Relaxed structures from a DFT study of the asymmetric 21.8° grain boundary (1 -5 3)/(1 -17 5) (Σ21) in CsCl-type NiAl

They can include metastable forms and reference structures, such as a clean host or a free molecule. Learned potentials proposed many of the starting structures, and made any amorphous part.

A form of the boundary (191 Al and 191 Ni atoms), relaxed in r2SCAN:
382
Lattice="10.7152 0 0.0037 5.3576 13.584 -0.0054 0.364 -2.2119 31.5234" pbc="T T T"
Ni 2.679 6.792 0
Ni 8.016 2.229 0.171
Al 10.338 10.428 0.176
Ni 1.959 0.47 0.291
Al 10.344 1.336 0.267
Al 4.976 5.858 0.297
Ni 12.628 9.503 0.531
Ni 7.272 4.932 0.593
Al 9.58 13.142 0.661
Al 9.566 4.045 0.8
Al 4.194 8.591 0.782
Ni 11.892 3.195 0.857
Ni 6.513 7.68 0.968
Ni 11.841 12.229 1.023
Al 3.469 2.265 1.177
Al 8.808 6.779 1.19
Al 14.131 11.312 1.29
Ni 11.129 5.877 1.39
Ni 5.766 10.436 1.377
Ni 5.721 1.344 1.52
Al 8.059 9.538 1.573
Al 2.7 4.962 1.691
Al 8.003 0.44 1.877
Ni 10.34 8.61 1.875
Al 7.303 12.281 1.989
Ni 15.628 13.172 2.008
Ni 4.99 4.019 2.071
Al 12.622 7.692 2.177
Al 7.274 3.092 2.355
Ni 9.588 11.372 2.373
Al 1.231 1.369 2.482
Ni 4.202 6.762 2.475
Ni 9.567 2.172 2.555
Al 6.513 5.857 2.705
Al 11.857 10.425 2.666
Ni 3.523 0.434 2.871
Ni 8.791 4.9 2.988
Ni 14.1 9.53 3.008
Al 11.112 4.049 3.112
Al 5.725 8.631 3.059
Al 11.117 13.135 3.224
Ni 8.037 7.752 3.298
Ni 2.752 3.154 3.378
Al 10.318 6.758 3.548
Al 4.927 11.348 3.533
Ni 13.373 12.23 3.549
Ni 7.265 10.549 3.643
Al 5.016 2.208 3.795
Ni 12.617 5.895 3.855
Al 9.548 9.601 4.033
Ni 6.581 13.16 4.061
Ni 7.322 1.212 4.207
Al 4.186 4.99 4.226
Ni 11.785 8.623 4.331
Ni 6.474 4.033 4.49
Ni 11.257 2.133 4.576
Al 3.354 7.702 4.627
Al 8.843 12.183 4.662
Al 9.664 0.304 4.77
Al 8.874 3.02 4.781
Ni 5.737 6.85 4.775
Ni 11.18 11.299 4.792
Al 2.749 1.294 4.999
Al 8.002 5.919 5.114
Ni 4.93 9.529 5.119
Ni 10.281 4.996 5.288
Al 7.259 8.842 5.336
Al 13.449 10.415 5.32
Ni 5.034 0.296 5.464
Al 1.838 4.083 5.477
Ni 9.484 7.763 5.547
Al 6.358 11.472 5.7
Ni 4.041 3.221 5.949
Al 12.647 12.902 5.942
Al 11.781 6.82 5.997
Al 6.262 2.246 6.35
Ni 3.325 5.985 6.442
Ni 1.078 0.221 6.456
Al 11.062 9.427 6.474
Al 5.662 5.101 6.601
Ni 10.451 2.739 6.703
Ni 7.885 4.068 6.664
Al 4.882 7.775 6.77
Ni 8.369 1.273 6.945
Ni 14.981 12.29 6.91
Ni 13.321 8.526 6.964
Ni 10.223 11.548 7.03
Ni 7.357 7.302 7.058
Al 3.455 -0.143 7.261
Ni 6.11 9.78 7.302
Al 2.047 2.278 7.424
Al 11.191 4.747 7.661
Ni 12.714 10.938 7.678
Al 9.712 7.101 7.784
Al 8.409 9.628 7.754
Ni 5.985 -0.02 7.872
Al 10.409 0.842 8.246
Ni 4.44 2.04 8.177
Al 6.561 12.016 8.174
Ni 2.959 4.367 8.269
Al 9.015 3.24 8.528
Ni 12.054 6.85 8.504
Al 7.517 5.547 8.645
Al 14.979 10.454 8.656
Al 8.178 -0.601 8.803
Ni 10.539 9.385 8.798
Al 6.082 8.043 8.955
Ni 8.837 11.693 9.049
Ni 2.029 0.521 9.098
Al 6.762 1.829 9.091
Al 5.206 4.143 9.249
Al 3.698 6.593 9.153
Ni 11.293 2.946 9.318
Al 12.846 9.01 9.437
Ni 9.829 5.387 9.569
Ni 8.313 7.72 9.629
Al 11.241 11.544 9.558
Ni 6.627 10.207 9.791
Al 4.397 0.261 9.863
Ni 15.74 12.624 9.936
Ni 8.947 1.413 10.149
Al 2.905 2.662 10.054
Al 12.155 5.081 10.22
Ni 7.46 3.823 10.352
Al 10.613 7.527 10.424
Ni 5.907 6.201 10.46
Ni 4.391 8.692 10.534
Ni 13.537 11.127 10.55
Al 8.967 9.884 10.615
Ni 6.687 -0.044 10.761
Al 7.385 12.331 10.822
Ni 5.184 2.354 10.943
Al 11.256 1.135 10.972
Ni 3.686 4.795 11.066
Al 9.765 3.54 11.175
Ni 12.926 7.207 11.168
Al 8.225 5.954 11.333
Ni 11.326 9.688 11.366
Al 6.703 8.371 11.494
Al 5.1 10.803 11.587
Ni 9.771 12.047 11.571
Al 8.933 -0.391 11.774
Ni 2.886 0.869 11.751
Ni 12.095 3.283 11.928
Al 7.434 2.018 11.96
Al 5.913 4.435 12.12
Ni 10.57 5.695 12.13
Al 4.401 6.879 12.223
Ni 9.024 8.076 12.292
Al 13.574 9.32 12.321
Ni 7.424 10.508 12.457
Al 12.052 11.734 12.475
Ni 0.519 -0.668 12.667
Al 5.164 0.552 12.657
Ni 9.73 1.719 12.845
Al 3.652 2.972 12.814
Ni 8.203 4.127 13.011
Al 12.863 5.396 12.954
Al 11.338 7.823 13.097
Ni 6.669 6.553 13.159
Ni 5.127 8.992 13.296
Al 9.769 10.223 13.277
Ni 14.317 11.399 13.468
Al 8.227 12.637 13.457
Ni 7.428 0.218 13.633
Al 1.347 1.463 13.641
Ni 5.907 2.635 13.798
Al 10.539 3.866 13.818
Ni 4.394 5.066 13.94
Al 8.997 6.277 13.989
Ni 13.591 7.497 14.041
Al 7.459 8.694 14.149
Ni 12.062 9.919 14.169
Al 5.912 11.103 14.326
Ni 10.522 12.329 14.328
Al 9.731 -0.074 14.519
Ni 3.643 1.161 14.512
Al 8.2 2.334 14.691
Ni 2.127 3.58 14.654
Ni 11.317 6 14.785
Al 6.671 4.755 14.855
Al 5.145 7.176 14.998
Ni 9.788 8.414 14.958
Al 14.331 9.59 15.146
Ni 8.246 10.828 15.139
Ni 1.349 -0.347 15.32
Al 12.795 12.005 15.31
Al 5.91 0.832 15.48
Ni 10.526 2.059 15.504
Al 4.386 3.252 15.633
Ni 8.991 4.466 15.67
Al 2.866 5.678 15.761
Ni 7.456 6.889 15.852
Al 12.062 8.103 15.889
Ni 5.922 9.296 16.018
Al 10.537 10.523 16.042
Al 3.652 -0.649 16.212
Ni 15.099 11.702 16.202
Ni 8.202 0.527 16.383
Al 2.117 1.765 16.376
Al 11.303 4.179 16.524
Ni 6.66 2.941 16.564
Ni 5.131 5.355 16.737
Al 9.777 6.601 16.667
Al 8.248 9.021 16.831
Ni 14.321 7.775 16.868
Ni 12.804 10.194 17.01
Al 6.717 11.429 17.004
Ni 5.925 -0.974 17.194
Al 10.536 0.252 17.196
Ni 4.386 1.436 17.353
Al 8.989 2.661 17.373
Ni 2.857 3.858 17.481
Al 7.451 5.078 17.533
Ni 12.054 6.29 17.582
Al 5.909 7.489 17.704
Ni 10.541 8.72 17.724
Al 15.1 9.892 17.881
Ni 9.02 11.137 17.889
Ni 2.131 -0.044 18.054
Al 13.578 12.303 18.06
Al 6.679 1.132 18.245
Ni 11.321 2.363 18.226
Al 5.109 3.532 18.425
Ni 9.779 4.802 18.363
Ni 8.244 7.228 18.511
Al 3.585 5.959 18.568
Al 12.795 8.383 18.708
Ni 6.718 9.636 18.677
Al 11.283 10.803 18.865
Ni 15.929 12.023 18.855
Al 4.396 -0.379 19.047
Ni 9.024 0.847 19.065
Al 2.873 2.035 19.201
Ni 7.424 3.279 19.23
Al 12.046 4.476 19.299
Ni 5.878 5.66 19.392
Al 10.534 6.92 19.403
Ni 4.353 8.073 19.594
Al 9.013 9.337 19.562
Al 7.515 11.746 19.748
Ni 13.562 10.486 19.771
Al 11.347 0.553 19.935
Ni 6.676 -0.692 19.951
Al 9.744 2.985 20.028
Ni 5.121 1.667 20.156
Al 8.223 5.402 20.189
Al 6.682 7.815 20.347
Ni 3.522 4.148 20.354
Ni 12.762 6.56 20.456
Al 5.192 10.22 20.55
Ni 11.263 9.002 20.579
Al 9.063 -0.976 20.7
Ni 9.761 11.399 20.761
Al 7.481 1.471 20.907
Ni 2.911 0.228 20.972
Ni 12.057 2.663 20.988
Al 5.835 3.828 21.098
Ni 10.54 5.154 21.062
Ni 8.988 7.532 21.17
Al 4.293 6.274 21.302
Ni 7.501 9.942 21.373
Al 13.542 8.693 21.469
Ni 0.708 -1.269 21.586
Ni 9.82 1.149 21.731
Al 12.05 11.094 21.659
Ni 8.134 3.635 21.893
Al 5.207 -0.189 21.964
Ni 6.618 5.968 21.953
Al 3.602 2.345 22.085
Ni 5.155 8.409 22.204
Al 11.242 7.212 22.273
Al 12.75 4.762 22.369
Al 9.685 9.527 22.431
Ni 14.419 10.834 22.424
Ni 7.611 -0.338 22.473
Al 10.366 3.313 22.567
Ni 5.909 1.97 22.724
Al 8.27 11.956 22.719
Al 1.469 0.901 22.866
Al 8.931 5.808 22.877
Ni 4.394 4.505 23.018
Al 7.433 8.115 22.994
Al 9.887 -0.661 23.348
Ni 13.489 6.989 23.253
Ni 12.007 9.315 23.345
Al 6.039 10.513 23.276
Al 6.736 4.254 23.738
Ni 10.462 11.375 23.65
Ni 3.734 0.417 23.844
Al 8.039 1.728 23.768
Al 5.256 6.608 23.861
Al 14.401 9.078 24.098
Ni 10.338 1.575 24.221
Al 12.993 11.498 24.261
Ni 6.225 -0.193 24.492
Ni 9.091 4.053 24.464
Ni 1.467 -0.935 24.612
Ni 3.127 2.829 24.558
Ni 8.079 10.082 24.577
Al 11.565 3.58 24.752
Ni 5.997 8.617 24.82
Al 10.785 6.254 24.921
Ni 8.562 7.287 24.858
Al 5.386 1.928 25.048
Ni 13.122 5.37 25.08
Ni 15.37 11.134 25.066
Al 10.186 9.109 25.172
Al 4.667 4.535 25.525
Al 3.8 -1.547 25.58
Ni 12.406 8.134 25.573
Al 10.09 -0.116 25.823
Ni 6.964 3.592 25.975
Al 3.895 7.273 26.041
Ni 11.414 11.059 26.058
Al 2.999 0.94 26.202
Al 9.189 2.513 26.186
Ni 6.167 6.359 26.234
Ni 11.518 1.827 26.403
Al 8.446 5.436 26.408
Al 13.698 10.062 26.523
Ni 5.267 0.057 26.73
Ni 10.711 4.506 26.747
Al 7.574 8.335 26.741
Al 6.783 11.052 26.752
Al 7.604 -0.827 26.86
Al 13.094 3.654 26.896
Ni 5.19 9.223 26.946
Ni 9.974 7.322 27.032
Ni 4.662 2.732 27.191
Al 12.262 6.365 27.296
Ni 9.126 10.143 27.315
Ni 9.866 -1.804 27.461
Al 6.9 1.754 27.489
Ni 3.831 5.46 27.667
Al 11.432 9.147 27.727
Ni 9.183 0.806 27.879
Ni 3.075 -0.875 27.973
Al 11.52 0.007 27.989
Al 6.129 4.598 27.974
Ni 13.696 8.201 28.144
Ni 8.41 3.603 28.224
Al 5.33 -1.78 28.298
Al 5.336 7.306 28.41
Ni 2.348 1.825 28.514
Al 10.723 2.725 28.463
Ni 7.657 6.455 28.534
Ni 12.924 10.922 28.651
Al 9.935 5.498 28.817
Al 4.591 0.93 28.856
Ni 12.246 4.593 29.047
Ni 6.881 9.184 28.967
Al 15.217 9.986 29.04
Ni 6.86 -0.017 29.149
Al 9.174 8.263 29.167
Al 3.825 3.663 29.345
Ni 0.82 -1.817 29.514
Al 9.145 -0.926 29.533
Ni 11.458 7.336 29.451
Ni 6.107 2.745 29.647
Al 8.445 10.915 29.645
Al 13.747 6.394 29.832
Al 8.388 1.817 29.949
Ni 10.727 10.011 30.002
Ni 10.682 0.919 30.145
Ni 5.318 5.478 30.132
Al 2.317 0.044 30.232
Al 7.64 4.576 30.332
Al 12.978 9.09 30.345
Ni 4.607 -0.873 30.499
Ni 9.934 3.675 30.554
Al 12.254 2.765 30.74
Al 6.881 7.31 30.722
Ni 4.556 8.16 30.665
Al 6.868 -1.786 30.861
Ni 9.176 6.423 30.929
Ni 3.82 1.852 30.991
Al 11.472 5.498 31.225
Ni 14.488 10.885 31.231
Al 6.11 0.927 31.346
Al 6.104 10.019 31.255
Ni 8.431 9.126 31.351

A form of the boundary (191 Al and 191 Ni atoms), relaxed in r2SCAN:
382
Lattice="10.7152 0 0.0123 5.3576 13.584 0.0078 -0.1684 -2.4177 31.3801" pbc="T T T"
Ni 10.726 4.502 0.064
Al 13.029 12.727 0.118
Al 2.305 3.572 0.313
Al 7.643 8.155 0.252
Ni 15.313 11.81 0.407
Ni 4.629 2.668 0.475
Al 6.934 1.825 0.613
Ni 9.951 7.252 0.557
Al 12.247 6.328 0.743
Al 6.865 10.869 0.765
Ni 9.223 0.926 0.926
Ni 3.855 5.404 0.936
Al 6.164 4.516 1.135
Ni 9.153 9.988 1.096
Al 11.452 9.112 1.224
Al 0.759 -0.024 1.272
Ni 8.464 3.612 1.436
Ni 13.77 8.184 1.388
Al 5.367 7.25 1.632
Ni 8.369 12.65 1.631
Al 10.683 11.814 1.743
Al 10.733 2.683 1.764
Ni 13.017 10.953 1.802
Ni 7.674 6.34 1.943
Ni 2.289 1.712 2.081
Al 4.587 9.997 2.11
Al 9.952 5.429 2.226
Ni 6.94 0.058 2.253
Al 4.594 0.847 2.251
Ni 6.867 9.076 2.436
Ni 12.272 4.466 2.462
Al 3.847 3.541 2.646
Al 14.557 12.702 2.605
Al 9.151 8.176 2.724
Ni 6.179 2.688 2.789
Ni 11.486 7.291 2.877
Ni 6.09 11.773 2.973
Al 8.456 1.8 3.128
Al 3.063 6.339 3.062
Ni 5.362 5.397 3.284
Al 8.377 10.856 3.318
Ni 10.659 10.046 3.441
Ni 10.714 0.831 3.491
Al 13.013 9.147 3.493
Al 7.67 4.527 3.601
Ni 4.577 8.187 3.77
Al 2.279 -0.086 3.876
Al 12.292 11.864 3.946
Ni 9.944 3.576 3.951
Al 6.868 7.255 4.088
Ni 9.884 12.588 4.14
Al 1.522 2.625 4.197
Ni 14.59 10.925 4.294
Ni 9.133 6.398 4.445
Al 6.174 0.877 4.5
Ni 3.817 1.669 4.469
Al 11.449 5.455 4.526
Al 6.121 9.945 4.625
Ni 3.051 4.49 4.739
Ni 8.529 -0.001 4.822
Al 5.361 3.573 4.963
Al 10.641 8.24 5.016
Ni 8.353 9.068 5.03
Ni 12.972 7.365 5.135
Ni 7.668 2.728 5.282
Al 5.406 12.621 5.266
Al 4.557 6.34 5.4
Ni 12.244 10.108 5.527
Al 9.958 1.823 5.704
Ni 6.817 5.442 5.736
Ni 7.719 11.636 5.668
Al 3.773 9.125 5.938
Ni 1.491 0.804 6.137
Al 9.116 4.556 6.092
Ni 11.628 12.641 6.058
Ni 11.467 3.679 6.25
Ni 6.074 8.056 6.254
Al 10.038 10.811 6.29
Al 3.822 -0.056 6.545
Al 3.011 2.713 6.514
Al 13.866 11.777 6.48
Ni 5.49 1.803 6.6
Ni 10.678 6.417 6.585
Al 8.412 7.224 6.744
Al 12.964 5.574 6.777
Al 7.682 0.923 6.94
Ni 5.443 10.533 6.853
Ni 4.508 4.523 7.01
Al 12.131 8.391 7.158
Al 6.845 3.65 7.425
Ni 3.727 7.303 7.422
Al 7.748 9.74 7.415
Ni 9.892 0.161 7.522
Al 6.566 12.353 7.751
Al 6.078 6.125 7.912
Ni 9.064 2.893 7.988
Ni 12.245 10.736 7.954
Ni 5.606 -0.384 8.243
Al 11.361 2.115 8.151
Al 10.655 4.721 8.27
Ni 8.37 5.406 8.432
Ni 10.096 9.212 8.441
Ni 4.001 1.877 8.48
Ni 2.436 4.078 8.542
Ni 8.801 11.717 8.485
Al 5.488 8.459 8.575
Ni 12.008 6.667 8.745
Al 14.656 10.516 8.758
Al 13.274 12.79 8.963
Ni 1.984 0.46 9.084
Al 6.368 1.645 9.155
Ni 7.811 7.79 9.18
Al 4.837 4.004 9.333
Ni 6.444 10.39 9.419
Al 3.45 6.355 9.541
Al 12.453 8.907 9.644
Ni 8.801 1.281 9.83
Al 10.887 11.298 9.773
Ni 15.71 12.604 9.751
Al 4.138 0.075 10.035
Ni 7.196 3.755 9.988
Al 10.161 7.321 10.136
Al 2.573 2.509 10.278
Ni 5.735 6.265 10.294
Al 8.675 9.826 10.347
Al 11.916 4.946 10.461
Ni 4.037 8.625 10.498
Ni 13.218 10.98 10.618
Al 9.556 3.498 10.674
Al 7.253 12.237 10.672
Ni 6.436 -0.179 10.833
Al 11.054 1.072 10.824
Ni 4.93 2.247 11.045
Al 8.021 5.891 10.957
Ni 3.436 4.612 11.244
Al 6.437 8.385 11.207
Ni 12.482 7.122 11.308
Al 4.904 10.759 11.404
Ni 10.907 9.479 11.452
Al 8.765 -0.444 11.595
Al 7.277 1.979 11.729
Ni 9.474 11.843 11.707
Ni 2.59 0.686 11.856
Al 5.755 4.398 11.939
Ni 11.73 3.161 12.055
Ni 10.252 5.591 12.079
Ni 8.745 7.975 12.087
Al 4.147 6.803 12.153
Al 13.273 9.22 12.338
Ni 7.214 10.403 12.313
Ni 0.316 -0.747 12.528
Al 11.774 11.601 12.503
Ni 9.528 1.722 12.602
Al 4.904 0.414 12.687
Ni 8.068 4.098 12.666
Al 3.358 2.825 12.886
Ni 6.501 6.53 12.9
Al 12.554 5.293 13.047
Ni 4.932 8.949 13.106
Al 10.988 7.691 13.154
Al 9.462 10.053 13.326
Ni 14.115 11.346 13.291
Ni 7.244 0.188 13.44
Al 7.944 12.474 13.495
Ni 5.712 2.577 13.616
Al 1.051 1.339 13.657
Al 10.229 3.795 13.81
Ni 4.176 4.969 13.826
Al 8.735 6.19 13.886
Ni 13.322 7.414 14.011
Al 7.22 8.593 14.021
Ni 11.77 9.819 14.213
Al 5.682 11.016 14.204
Al 9.507 -0.117 14.359
Ni 10.247 12.187 14.384
Ni 3.349 1 14.532
Al 8.004 2.306 14.49
Al 6.498 4.692 14.629
Ni 1.801 3.454 14.708
Al 4.939 7.103 14.809
Ni 10.983 5.893 14.889
Ni 9.471 8.272 15.05
Al 14.113 9.534 15
Ni 7.943 10.659 15.182
Al 12.59 11.962 15.162
Ni 1.053 -0.48 15.323
Al 5.699 0.772 15.32
Ni 10.246 1.971 15.511
Al 4.153 3.16 15.509
Ni 8.726 4.389 15.67
Al 2.613 5.585 15.69
Ni 7.214 6.782 15.711
Al 11.788 8.01 15.872
Ni 5.694 9.199 15.87
Al 10.241 10.398 16.061
Ni 14.887 11.65 16.058
Al 3.351 -0.792 16.219
Ni 7.997 0.511 16.199
Ni 6.469 2.898 16.331
Al 1.828 1.636 16.381
Ni 4.957 5.277 16.491
Al 11.001 4.067 16.571
Ni 14.139 7.716 16.673
Al 9.442 6.478 16.752
Ni 12.591 10.171 16.849
Al 7.937 8.864 16.891
Ni 5.694 -1.017 16.997
Al 6.433 11.287 17.022
Al 10.258 0.154 17.177
Ni 4.17 1.351 17.168
Al 8.72 2.577 17.359
Ni 2.619 3.756 17.37
Al 7.206 4.98 17.495
Ni 11.765 6.201 17.554
Al 5.711 7.375 17.57
Al 14.889 9.831 17.724
Ni 10.228 8.594 17.764
Al 7.997 -1.304 17.886
Ni 8.697 10.983 17.941
Ni 1.826 -0.176 18.09
Al 6.478 1.117 18.054
Al 4.953 3.48 18.226
Ni 11.009 2.222 18.274
Al 3.387 5.878 18.334
Ni 9.439 4.64 18.48
Al 12.582 8.345 18.494
Ni 7.873 7.073 18.715
Al 11.036 10.756 18.694
Ni 6.412 9.449 18.779
Al 4.167 -0.431 18.878
Ni 15.624 11.917 18.853
Al 2.667 1.951 19.043
Ni 8.727 0.767 19.068
Al 11.793 4.367 19.227
Ni 7.195 3.195 19.293
Ni 5.688 5.579 19.302
Ni 4.211 8.009 19.325
Al 10.185 6.772 19.441
Ni 13.351 10.484 19.525
Ni 6.466 -0.673 19.673
Al 8.663 9.191 19.651
Al 7.175 11.614 19.786
Ni 5.034 1.692 19.929
Al 11.037 0.412 19.976
Ni 3.458 4.048 20.073
Ni 12.504 6.558 20.137
Al 9.503 2.785 20.174
Ni 11.011 8.923 20.335
Al 7.92 5.279 20.424
Ni 9.505 11.349 20.548
Al 4.887 10.098 20.557
Al 8.687 -1.067 20.709
Al 6.385 7.672 20.706
Ni 2.723 0.191 20.763
Ni 11.903 2.545 20.883
Al 4.024 6.224 20.92
Al 7.265 1.344 21.033
Ni 10.205 4.905 21.087
Al 13.367 8.661 21.102
Al 5.779 3.849 21.244
Al 11.803 11.095 21.346
Ni 8.744 7.415 21.393
Ni 0.231 -1.434 21.63
Al 5.053 -0.128 21.608
Ni 7.139 9.889 21.55
Al 3.487 2.263 21.737
Al 12.49 4.816 21.84
Ni 9.497 0.78 21.961
Al 11.104 7.167 22.047
Ni 8.129 3.38 22.2
Al 9.573 9.525 22.225
Ni 13.956 10.711 22.296
Al 2.666 -1.62 22.417
Al 1.284 0.654 22.623
Ni 3.932 4.503 22.635
Al 10.452 2.712 22.806
Ni 13.505 7.092 22.839
Ni 7.139 -0.547 22.896
Ni 5.844 1.959 22.94
Ni 7.571 5.764 22.949
Ni 11.94 9.293 22.9
Al 5.285 6.45 23.111
Ni 10.335 11.555 23.138
Al 4.58 9.055 23.23
Ni 3.696 0.434 23.427
Ni 6.876 8.277 23.392
Al 9.862 5.045 23.468
Al 9.374 -1.183 23.63
Ni 6.048 11.009 23.859
Al 8.192 1.431 23.966
Ni 12.213 3.867 23.958
Al 9.096 7.521 23.956
Al 3.809 2.78 24.223
Ni 11.432 6.647 24.37
Al 8.258 10.247 24.44
Ni 10.498 0.637 24.527
Al 7.528 3.946 24.637
Al 2.976 5.596 24.604
Ni 5.262 4.753 24.795
Ni 10.45 9.367 24.781
Al 12.118 11.226 24.836
Al 2.074 -0.607 24.9
Al 12.93 8.458 24.867
Al 5.902 0.359 25.09
Ni 9.866 3.114 25.126
Ni 4.474 7.491 25.13
Ni 14.45 10.366 25.244
Ni 4.312 -1.471 25.322
Al 6.824 6.614 25.289
Al 1.452 2.045 25.43
Ni 9.123 5.728 25.645
Ni 8.221 -0.465 25.713
Al 5.982 9.347 25.677
Ni 3.697 1.062 25.853
Al 11.384 4.83 25.981
Al 10.535 -1.451 26.114
Ni 8.272 8.443 26.099
Ni 2.968 3.805 26.245
Ni 7.587 2.102 26.35
Al 5.299 2.93 26.365
Al 10.579 7.597 26.418
Ni 12.889 6.681 26.641
Ni 7.411 11.171 26.559
Al 9.819 1.225 26.756
Ni 6.807 4.772 26.936
Al 4.491 5.715 26.854
Ni 12.123 9.501 26.912
Al 9.767 10.294 26.881
Ni 1.35 0.245 27.086
Ni 6.057 -1.417 27.24
Al 14.418 8.545 27.184
Al 9.072 3.915 27.292
Al 3.648 -0.693 27.434
Ni 5.996 7.594 27.43
Al 13.662 11.256 27.505
Ni 11.364 2.984 27.611
Al 8.27 6.643 27.779
Ni 5.282 1.125 27.939
Al 2.927 2.024 27.887
Ni 5.226 10.34 27.89
Al 7.563 0.315 28.063
Ni 10.578 5.774 28.097
Al 12.878 4.831 28.319
Al 7.485 9.37 28.253
Ni 9.85 -0.603 28.407
Ni 4.454 3.879 28.503
Ni 9.762 8.482 28.591
Al 6.789 2.994 28.656
Al 12.094 7.63 28.735
Al 1.383 -1.532 28.776
Ni 9.073 2.094 28.945
Ni 3.669 6.705 28.919
Al 11.346 10.323 29.13
Ni 9 11.112 29.127
Al 5.988 5.741 29.155
Al 11.354 1.173 29.271
Ni 13.651 9.458 29.299
Ni 8.266 4.831 29.438
Al 5.257 -0.644 29.637
Ni 2.923 0.217 29.579
Al 5.207 8.487 29.617
Ni 7.571 -1.48 29.749
Al 10.573 3.92 29.749
Ni 7.476 7.558 29.945
Ni 2.17 2.986 29.993
Al 15.182 11.195 30.109
Al 4.489 2.058 30.157
Al 9.776 6.655 30.245
Ni 6.787 1.182 30.285
Ni 12.086 5.767 30.445
Ni 6.718 10.244 30.454
Al 9.076 0.301 30.616
Al 3.694 4.842 30.637
Ni 5.989 3.918 30.824
Al 9.006 9.345 30.768
Ni 11.312 8.502 30.906
Ni 0.627 -0.639 30.974
Al 8.297 3.015 31.129
Al 13.635 7.598 31.068
Al 2.912 -1.557 31.263
Ni 5.215 6.668 31.317
Ni 5.189 -2.418 31.38
